Relaxed point defects in Cu2GeTeS2 (Imm2)

Each is one defect in a periodic cell, named by the atoms that it adds and removes. Nearby atoms may have rearranged, and its site needn't be the most stable one. Unless it was free, the lattice is the bulk crystal's, which may come from another functional.

Ta in place of one Cu atom (Cu15Ge8S16TaTe8, charge +4), relaxed in r2SCAN:
48
Lattice="7.868 0 -5.5487 -7.868 0 -5.5487 0 11.4679 0" pbc="T T T"
Cu 0.01 7.753 -11.059
Ge 0.005 11.212 -10.504
Te -0.02 5.463 -9.773
S 0.018 1.863 -9.461
S 0.013 9.298 -9.385
Cu -2.012 2.082 -8.28
Cu 2.041 2.073 -8.27
Cu -1.996 9.291 -8.312
Cu 2.024 9.281 -8.3
Ge -1.977 5.689 -7.902
Ge 1.938 5.683 -7.907
S 1.935 3.747 -6.765
S -1.964 3.754 -6.764
S -1.92 7.629 -6.767
S 1.937 7.626 -6.755
Te -1.975 11.427 -6.829
Te 1.968 11.422 -6.818
Te -5.953 0.082 -6.715
Te 5.953 0.09 -6.704
S -5.8 3.859 -6.716
S 5.778 3.869 -6.702
S -5.883 7.839 -6.688
S 5.916 7.826 -6.704
Cu -0.015 3.64 -5.577
Cu 3.914 7.925 -5.624
Cu -3.869 7.958 -5.601
Cu 0.004 7.856 -5.542
Cu -3.803 3.647 -5.426
Cu 3.77 3.639 -5.43
Ge -0.008 11.438 -5.095
Ge -3.88 0.07 -5.028
Ge 3.875 0.053 -5.017
Te -0.011 5.749 -4.055
Te -3.941 5.829 -4.077
Te 3.901 5.82 -4.07
S 0 1.987 -4.007
S 0 9.514 -3.951
S 3.927 9.54 -3.973
S -3.914 9.564 -3.967
S -3.851 2.01 -3.873
S 3.862 2 -3.875
Cu -1.965 9.42 -2.779
Cu 1.962 9.422 -2.787
Cu -1.826 2.22 -2.685
Cu 1.826 2.207 -2.689
Ge -1.979 5.954 -2.359
Ge 1.95 5.966 -2.336
Ta -0.014 2.936 -0.504

Ta in place of one Cu atom (Cu15Ge8S16TaTe8, charge +2, atomic moments summing to 1.4 μB), loosely relaxed in r2SCAN:
48
Lattice="7.868 0 -5.5487 -7.868 0 -5.5487 0 11.4679 0" pbc="T T T"
Ge 0.009 11.101 -10.145
S 0.008 2.185 -9.658
Te -0.012 5.581 -9.571
S -0.01 8.995 -9.345
Cu -1.943 2.212 -8.341
Cu 1.949 2.201 -8.342
Cu -1.994 9.319 -8.256
Cu 1.979 9.335 -8.28
Ge -1.96 5.778 -7.818
Ge 1.946 5.777 -7.821
Te -1.959 0.043 -6.871
Te 1.961 0.043 -6.86
S -5.82 3.748 -6.786
S 5.839 3.743 -6.764
S 5.903 7.768 -6.756
Te -6.091 0.032 -6.664
Te 6.09 0.024 -6.665
S -1.965 3.806 -6.725
S 1.961 3.803 -6.728
S -2.003 7.691 -6.656
S 2.006 7.701 -6.675
S -5.887 7.768 -6.731
Cu 0.005 7.878 -5.568
Cu -3.872 3.635 -5.477
Cu 3.868 3.639 -5.48
Cu -0.003 3.673 -5.543
Cu -3.973 7.911 -5.487
Cu 3.984 7.917 -5.522
Ge -3.939 0.043 -5.108
Ge 3.945 0.032 -5.103
Ge -0.001 11.439 -5.119
S -0.002 1.976 -3.998
S 3.954 1.967 -3.955
Te -3.973 5.774 -4.039
Te -0.006 5.771 -4.05
Te 3.968 5.783 -4.049
S 0.009 9.522 -3.97
S -3.931 9.584 -3.95
S 3.935 9.572 -3.951
S -3.941 1.971 -3.948
Cu 1.97 2.155 -2.879
Cu -1.969 2.13 -2.849
Cu -1.952 9.402 -2.813
Cu 1.964 9.409 -2.783
Ge -1.975 5.827 -2.323
Ge 1.973 5.838 -2.328
Ta 0.012 2.483 -0.885
Cu -0.002 7.675 -0.045

Ta in place of one Cu atom (Cu15Ge8S16TaTe8), relaxed in r2SCAN:
48
Lattice="7.868 0 -5.5487 -7.868 0 -5.5487 0 11.4679 0" pbc="T T T"
Ge 0.061 10.995 -9.804
S -0.017 2.307 -9.684
Te -0.003 5.525 -9.561
S -0.072 8.849 -9.321
Cu -1.946 2.281 -8.38
Cu 1.897 2.255 -8.377
Cu 1.922 9.342 -8.29
Cu -2.04 9.327 -8.242
Ge -1.967 5.817 -7.864
Ge 1.947 5.794 -7.854
Te -1.995 0.08 -6.91
Te 1.951 0.081 -6.891
S 5.866 3.717 -6.8
S 5.932 7.757 -6.807
S -5.836 3.527 -6.699
S -1.979 3.848 -6.733
S 1.982 3.835 -6.734
S 2.014 7.709 -6.681
S -5.912 7.948 -6.733
S -2.032 7.698 -6.635
Te 6.14 11.447 -6.623
Te -6.217 11.465 -6.611
Cu -0.002 3.718 -5.562
Cu 0 7.842 -5.559
Cu 4.014 7.943 -5.566
Cu -3.861 3.609 -5.457
Cu 3.906 3.654 -5.507
Cu -4.019 7.947 -5.46
Ge -0.026 0.002 -5.163
Ge 3.971 0.051 -5.151
Ge -4.001 0.058 -5.14
Te -3.958 5.779 -4.058
Te 3.996 5.816 -4.117
S -0.015 1.989 -4.032
S 3.943 1.977 -3.984
Te 0.11 5.769 -3.993
S -0.004 9.547 -4.025
S 3.92 9.592 -3.994
S -3.94 1.952 -3.923
S -3.938 9.619 -3.93
Cu 1.964 2.079 -2.904
Cu 1.946 9.486 -2.855
Cu -1.958 2.027 -2.806
Cu -1.931 9.422 -2.832
Ge -1.92 5.79 -2.351
Ge 2.106 5.869 -2.144
Ta 0.048 2.404 -0.853
Cu 0.007 7.583 -0.079

Ta in place of one Cu atom (Cu15Ge8S16TaTe8, charge -2), loosely relaxed in r2SCAN:
48
Lattice="7.868 0 -5.5487 -7.868 0 -5.5487 0 11.4679 0" pbc="T T T"
Te -0.036 5.673 -10.397
Ge 0.02 11.049 -10.021
S 0.026 2.29 -9.364
S -0.013 8.852 -9.397
Cu -1.974 2.247 -8.224
Cu 2.019 2.228 -8.194
Cu -1.934 9.248 -8.198
Cu 1.927 9.243 -8.232
Ge -1.44 5.797 -7.697
Ge 1.413 5.788 -7.73
Te -1.968 0.01 -6.858
S -5.748 3.691 -6.893
S 5.724 3.694 -6.909
S -5.811 7.788 -6.861
S 5.797 7.785 -6.863
Te 1.977 11.461 -6.846
Te 6.083 0.002 -6.684
Te -6.061 11.45 -6.693
S -1.99 3.816 -6.592
S 1.987 3.828 -6.598
S 2.008 7.697 -6.552
S -2.037 7.699 -6.528
Cu 0 3.605 -5.476
Cu -0.006 7.901 -5.483
Cu -3.937 3.639 -5.433
Cu 3.924 3.668 -5.422
Cu -4.033 7.806 -5.424
Cu 3.999 7.805 -5.447
Ge -3.997 11.448 -5.125
Ge 0.005 11.458 -5.129
Ge 4.011 11.452 -5.115
S 0.01 1.907 -3.968
Te -0.006 5.744 -3.991
S -3.96 1.91 -3.947
S 3.987 1.923 -3.948
Te -4.235 5.73 -3.938
Te 4.215 5.746 -3.921
S -3.996 9.544 -3.94
S 4.007 9.537 -3.946
S 0.001 9.571 -3.938
Cu -1.969 1.999 -2.842
Cu 1.996 1.99 -2.836
Cu -2.008 9.485 -2.825
Cu 2.015 9.475 -2.846
Ge -2.126 5.816 -2.442
Ge 2.106 5.809 -2.425
Cu -0.006 7.99 -0.416
Ta -0.015 3.362 -0.266

Ta in place of one Cu atom (Cu15Ge8S16TaTe8, charge -4), loosely relaxed in r2SCAN:
48
Lattice="7.868 0 -5.5487 -7.868 0 -5.5487 0 11.4679 0" pbc="T T T"
Te -0.187 5.672 -10.652
Ge -0.332 11.088 -10.007
S 0.013 8.914 -9.445
S 0.141 2.357 -9.187
Cu -1.934 9.31 -8.283
Cu -1.957 2.277 -8.198
Cu 1.888 9.224 -8.171
Cu 2.14 2.287 -8.109
Ge 1.542 5.776 -7.865
Ge -1.346 5.821 -7.773
S -5.574 3.845 -6.993
Te 1.986 0.007 -6.873
S -5.822 7.812 -6.901
S 5.743 7.987 -6.932
Te -2.035 0.047 -6.846
Te 5.914 11.204 -6.811
Te -6.263 0.188 -6.614
S 6.101 3.076 -6.631
S -1.928 3.87 -6.591
S -2.017 7.752 -6.611
S 2.101 3.911 -6.532
S 1.974 7.653 -6.528
Ta -7.572 3.27 -5.713
Cu 4.11 3.709 -5.466
Cu -4.002 7.798 -5.524
Cu 4.003 7.912 -5.451
Cu 0.071 3.717 -5.439
Cu -3.883 3.775 -5.416
Cu -0.049 7.858 -5.445
Ge -0.016 0.022 -5.176
Ge 3.992 0.035 -5.116
Ge -4.107 0.064 -5.127
S -4.144 9.557 -4.057
S 0.016 1.927 -4.015
S -3.923 1.998 -3.959
S -0.026 9.605 -3.974
S 4.009 1.969 -3.929
Te -4.014 5.825 -3.894
Te -0.337 5.761 -3.852
Te 4.29 5.82 -3.948
S 3.908 9.627 -3.888
Cu -2.115 9.355 -3.174
Cu -1.959 1.755 -2.889
Cu 1.987 2.101 -2.877
Cu 1.9 9.606 -2.734
Ge 2.001 5.908 -2.619
Ge -2.167 5.71 -1.73
Cu -0.038 8.094 -0.492

Ta in place of one Cu atom (Cu15Ge8S16TaTe8, charge -3, atomic moments summing to 0.7 μB), loosely relaxed in r2SCAN:
48
Lattice="7.868 0 -5.5487 -7.868 0 -5.5487 0 11.4679 0" pbc="T T T"
Te -0.004 5.68 -10.491
Ge -0.002 11.017 -9.983
S -0.002 8.829 -9.389
S 0.019 2.317 -9.318
Cu 2.024 2.241 -8.178
Cu -1.983 2.259 -8.21
Cu -1.907 9.261 -8.183
Cu 1.926 9.259 -8.218
Ge -1.464 5.784 -7.75
Ge 1.414 5.79 -7.758
Te -1.987 0.016 -6.862
Te 1.98 0.002 -6.851
S 5.72 3.63 -6.897
S 5.794 7.804 -6.891
S -5.788 7.917 -6.881
S -5.78 3.509 -6.819
Te -6.094 11.421 -6.671
Te 6.098 11.466 -6.684
S -2.008 3.82 -6.575
S 1.998 3.835 -6.584
S 2.015 7.706 -6.551
S -2.029 7.696 -6.536
Cu -0.001 3.625 -5.474
Cu 4.01 7.823 -5.462
Cu -0.003 7.915 -5.496
Cu -3.938 3.624 -5.406
Cu 3.928 3.67 -5.399
Cu -4.024 7.819 -5.449
Ge -4.022 11.445 -5.128
Ge -0.004 11.46 -5.145
Ge 4.026 11.457 -5.122
S 0.002 1.906 -3.988
Te 0.046 5.766 -3.983
S 4.032 9.547 -3.953
S -3.968 1.892 -3.93
S 3.986 1.915 -3.939
Te -4.223 5.74 -3.949
Te 4.173 5.764 -3.933
S -4 9.545 -3.942
S -0.005 9.581 -3.947
Cu 1.979 1.928 -2.867
Cu -1.971 1.972 -2.867
Cu 2.029 9.535 -2.894
Cu -2.018 9.5 -2.841
Ge -2.092 5.799 -2.45
Ge 2.104 5.804 -2.273
Cu -0.001 8.031 -0.454
Ta -0.032 3.339 -0.25

Ta in place of one Cu atom (Cu15Ge8S16TaTe8, charge -1, atomic moments summing to 0.7 μB), loosely relaxed in r2SCAN:
48
Lattice="7.868 0 -5.5487 -7.868 0 -5.5487 0 11.4679 0" pbc="T T T"
Ge 0.197 10.932 -9.764
S 0.014 2.24 -9.583
Te -0.028 5.506 -9.6
S -0.065 8.802 -9.293
Cu 1.975 2.249 -8.363
Cu -1.945 2.263 -8.345
Cu -2.048 9.316 -8.257
Cu 1.957 9.326 -8.302
Ge -1.992 5.812 -7.906
Ge 1.966 5.795 -7.921
Te -1.964 0.073 -6.92
Te 2.022 0.072 -6.908
S 1.975 3.852 -6.751
S -5.95 7.872 -6.754
S 5.892 8.025 -6.822
S -5.883 3.588 -6.672
S -2.003 3.865 -6.746
S -2.054 7.686 -6.66
S 2.019 7.695 -6.702
S 5.871 3.42 -6.631
Te -6.143 11.458 -6.648
Te 6.242 11.405 -6.543
Cu -0.016 3.749 -5.582
Cu -0.003 7.856 -5.616
Cu 4.01 7.991 -5.557
Cu 3.858 3.621 -5.471
Cu -3.886 3.656 -5.465
Cu -4.051 7.94 -5.49
Ge 0.027 0.03 -5.2
Ge -3.966 0.082 -5.157
Ge 4.015 0.06 -5.125
Te 3.973 5.821 -4.168
S 0.02 2.006 -4.073
Te -3.91 5.811 -4.067
S 0.014 9.564 -4.082
Te -0.061 5.81 -4.023
S -3.929 9.628 -3.981
S 3.898 9.606 -3.956
S -3.89 1.973 -3.942
S 3.929 1.967 -3.928
Cu -1.903 2 -2.851
Cu -1.916 9.533 -2.942
Cu 1.946 2.098 -2.844
Cu 1.908 9.449 -2.837
Ge 1.978 5.832 -2.286
Ge -1.986 5.871 -2.078
Ta 0.003 2.326 -0.76
Cu -0.065 7.593 -0.107

Ta in place of one Cu atom (Cu15Ge8S16TaTe8, charge +1, atomic moments summing to 0.7 μB), loosely relaxed in r2SCAN:
48
Lattice="7.868 0 -5.5487 -7.868 0 -5.5487 0 11.4679 0" pbc="T T T"
Ge 0.135 11.027 -9.838
S 0.004 2.331 -9.74
Te -0.021 5.528 -9.536
S -0.063 8.884 -9.35
Cu -1.904 2.279 -8.39
Cu 1.899 2.251 -8.385
Cu 1.917 9.352 -8.286
Cu -2.018 9.344 -8.244
Ge -1.957 5.82 -7.819
Ge 1.933 5.792 -7.83
Te -1.952 0.086 -6.892
Te 1.964 0.078 -6.867
S -5.817 3.715 -6.806
S 5.859 3.728 -6.779
S 5.914 7.748 -6.774
S -1.982 3.838 -6.731
S 1.982 3.822 -6.729
S 2.009 7.718 -6.678
S -5.902 7.768 -6.736
Te -6.125 0.015 -6.643
S -2.027 7.719 -6.632
Te 6.159 11.454 -6.613
Cu -0.002 3.679 -5.582
Cu 0.003 7.893 -5.577
Cu -3.883 3.636 -5.478
Cu 3.903 3.647 -5.489
Cu -4.007 7.93 -5.465
Cu 4.002 7.916 -5.543
Ge 3.988 0.037 -5.129
Ge -3.958 0.059 -5.132
Ge -0.002 11.458 -5.126
Te 0 5.769 -4.056
Te 3.971 5.788 -4.058
S -0.015 1.994 -4.003
S 3.967 1.965 -3.967
Te -3.981 5.777 -4.045
S 0 9.539 -3.976
S 3.927 9.577 -3.969
S -3.95 1.971 -3.945
S -3.946 9.611 -3.943
Cu 1.983 2.089 -2.881
Cu -1.987 2.046 -2.801
Cu -1.961 9.422 -2.798
Cu 1.96 9.415 -2.786
Ge -1.975 5.8 -2.331
Ge 1.981 5.823 -2.318
Ta 0.027 2.421 -0.911
Cu 0 7.568 -0.069

Ta in place of one Cu atom (Cu15Ge8S16TaTe8, charge +3, atomic moments summing to 0.7 μB), loosely relaxed in r2SCAN:
48
Lattice="7.868 0 -5.5487 -7.868 0 -5.5487 0 11.4679 0" pbc="T T T"
Cu 0 7.743 -11.046
Ge 0.004 11.2 -10.488
Te -0.02 5.486 -9.738
S 0.022 1.885 -9.494
S 0.004 9.287 -9.377
Cu -1.99 2.101 -8.288
Cu 2.023 2.092 -8.285
Cu -2.017 9.292 -8.297
Cu 2.027 9.294 -8.293
Ge -1.962 5.699 -7.89
Ge 1.93 5.698 -7.893
S -1.969 3.759 -6.756
S 1.946 3.756 -6.763
Te -1.969 11.442 -6.833
Te 1.965 11.44 -6.822
Te -5.972 0.083 -6.724
Te 5.968 0.07 -6.718
S -5.787 3.841 -6.745
S 5.776 3.844 -6.723
S -1.936 7.636 -6.747
S 1.938 7.637 -6.744
S -5.897 7.828 -6.698
S 5.913 7.81 -6.714
Cu -0.01 3.654 -5.592
Cu -3.899 7.931 -5.581
Cu 3.921 7.918 -5.608
Cu -0.001 7.852 -5.526
Cu -3.825 3.643 -5.441
Cu 3.783 3.642 -5.435
Ge -0.005 11.444 -5.089
Ge 3.896 0.043 -5.037
Ge -3.891 0.053 -5.042
Te -3.95 5.811 -4.061
Te 3.919 5.814 -4.06
S -0.001 1.998 -4
Te -0.012 5.743 -4.045
S 3.923 9.54 -3.973
S -3.918 9.553 -3.967
S -3.87 1.995 -3.897
S 3.895 1.989 -3.898
S -0.001 9.52 -3.949
Cu 1.881 2.206 -2.759
Cu -1.962 9.409 -2.789
Cu 1.964 9.428 -2.785
Cu -1.873 2.197 -2.73
Ge -1.979 5.911 -2.33
Ge 1.953 5.931 -2.32
Ta -0.002 2.84 -0.61
